Relaxed surfaces of Ba2PbO4 (I4/mmm)

Miller indices refer to the conventional cell with roughly a = 4.3 Å, c = 13.3 Å. A slab's termination, or an adsorbate's site, needn't be the most stable one. Unless it was free, the lattice is the bulk crystal's, which may come from another functional.

A (001) slab (4 Ba, 8 O and 2 Pb atoms), relaxed in r2SCAN:
14
Lattice="4.3278 0 0 0 4.3278 0 0 0 26.7503" pbc="T T F"
O 0 0 7.926
Ba 2.164 2.164 8.171
Pb 0 0 10.047
O 2.164 0 10.047
O 0 2.164 10.047
Ba 2.164 2.164 11.986
O 0 0 12.211
O 2.164 2.164 14.539
Ba 0 0 14.764
O 2.164 0 16.703
O 0 2.164 16.703
Pb 2.164 2.164 16.703
Ba 0 0 18.579
O 2.164 2.164 18.824

A (110) slab (8 Ba, 16 O and 4 Pb atoms), relaxed in r2SCAN with the first 12 atoms held:
28
Lattice="6.1204 0 0 -3.0602 6.6363 0 0 0 28.0408" pbc="T T F"
Pb 3.06 0 12.49
Ba 0 1.918 12.49
O 3.06 2.157 12.49
O 0 4.479 12.49
Ba 3.06 4.718 12.49
O 1.53 0 14.02
O 4.59 0 14.02
Pb 0 0 15.551
Ba 3.06 1.918 15.551
O 0 2.157 15.551
O 3.06 4.479 15.551
Ba 0 4.718 15.551
O 1.995 0 8.315
Pb 0.189 0 9.378
Ba 3.128 1.966 9.515
O -0.197 2.086 9.456
O 2.863 4.551 9.456
Ba 0.068 4.67 9.515
O 4.49 0 10.822
O 1.375 0 11.15
O 4.436 0 16.891
O 1.429 0 17.219
Ba 0.068 1.966 18.526
Ba 3.128 4.67 18.526
O 2.863 2.086 18.585
O -0.197 4.551 18.585
Pb 3.249 0 18.663
O 5.055 0 19.725

A (101) slab (16 Ba, 32 O and 8 Pb atoms), relaxed in r2SCAN with the first 26 atoms held:
56
Lattice="7.3079 0 0 2.5629 8.2674 0 0 0 32.2583" pbc="T T F"
Ba 1.742 1.726 12.609
Ba 3.023 5.859 12.609
O 4.068 1.004 13.403
O 5.349 5.138 13.403
Pb 6.026 0.397 14.072
O 6.667 2.464 14.072
Pb 7.308 4.531 14.072
O 7.949 6.598 14.072
O 1.959 3.924 14.741
O 3.24 8.057 14.741
Ba 4.285 3.203 15.535
Ba 5.566 7.336 15.535
O 5.386 0.596 16.129
O 6.667 4.73 16.129
Ba 7.768 2.123 16.724
Ba 9.05 6.257 16.724
O 2.786 1.402 17.518
O 4.068 5.535 17.518
Pb 4.745 0.795 18.186
O 5.386 2.861 18.186
Pb 6.026 4.928 18.186
O 6.667 6.995 18.186
O 6.704 0.187 18.855
O 7.985 4.321 18.855
Ba 3.003 3.6 19.649
Ba 4.285 7.734 19.649
O 3.408 7.982 7.969
Ba 2.86 1.164 8.719
Ba 4.264 5.679 8.745
O 6.453 4.815 9.633
O 5.118 0.642 9.676
Pb 7.157 0.032 9.791
O 3.156 3.533 9.906
Pb 8.415 4.191 9.959
O 7.945 2.098 10.05
O 1.967 6.148 10.076
O 4.522 7.669 10.607
Ba 5.548 2.731 11.354
Ba 6.852 6.987 11.477
O 6.759 0.199 12.015
O 8.157 4.253 12.069
O 3.896 1.073 20.189
O 5.294 5.126 20.243
Ba 7.763 6.606 20.781
Ba 6.505 2.594 20.904
O 2.785 5.924 21.652
O 4.108 3.228 22.208
O 5.341 7.445 22.183
Pb 3.638 1.134 22.299
O 1.589 1.792 22.353
Pb 4.896 5.294 22.468
O 5.6 0.51 22.626
O 6.935 4.683 22.582
Ba 1.885 4.162 23.539
Ba 3.044 7.914 23.513
O 3.9 5.611 24.289

A (100) slab (10 Ba, 20 O and 5 Pb atoms), relaxed in r2SCAN:
35
Lattice="4.3278 0 0 0 13.2727 0 0 0 24.4556" pbc="T T F"
O 2.164 6.636 7.831
Pb 0 0 7.938
O 2.164 0 8.024
O 0 2.135 8.11
Ba 0 4.64 8.119
Ba 0 8.633 8.119
O 0 11.138 8.11
O 2.164 4.47 9.984
Pb 2.164 6.636 9.998
O 2.164 8.803 9.984
O 0 0 10.092
Ba 2.164 1.869 10.066
O 0 6.636 10.095
Ba 2.164 11.403 10.066
Pb 0 0 12.228
O 2.164 0 12.228
O 0 2.182 12.228
Ba 0 4.715 12.228
O 2.164 6.636 12.228
Ba 0 8.558 12.228
O 0 11.091 12.228
O 0 0 14.363
Ba 2.164 1.869 14.39
O 0 6.636 14.36
Ba 2.164 11.403 14.39
O 2.164 4.47 14.472
Pb 2.164 6.636 14.457
O 2.164 8.803 14.472
O 0 2.135 16.346
Ba 0 4.64 16.337
Ba 0 8.633 16.337
O 0 11.138 16.346
O 2.164 0 16.432
Pb 0 0 16.517
O 2.164 6.636 16.624
